Relaxed crystal structures

K4CuO4 (I-42m), relaxed in r2SCAN:
{"group": "I-42m", "cell": {"a": 8.838, "c": 5.6}, "sites": [["K", "8i", 0.1729, 0.1729, 0.3484], ["Cu", "2a", 0, 0, 0], ["O", "8i", 0.1191, 0.1191, 0.8106]]}

Cs4CuO4 (P42/nmc), relaxed in r2SCAN:
{"group": "P4_2/nmc", "origin": 1, "cell": {"a": 8.351, "c": 6.175}, "sites": [["Cs", "8g", 0.5, 0.2196, 0.854], ["Cu", "2a", 0, 0, 0], ["O", "8g", 0, 0.1815, 0.1694]]}

K3CuO3 (Cmcm), relaxed in r2SCAN:
{"group": "Cmcm", "cell": {"a": 8.832, "b": 10.892, "c": 5.495}, "sites": [["K", "4c", 0, 0.6058, 0.25], ["K", "8g", 0.2929, 0.3843, 0.25], ["Cu", "4c", 0, 0.2032, 0.25], ["O", "4c", 0, 0.368, 0.25], ["O", "8g", 0.1804, 0.1321, 0.25]]}
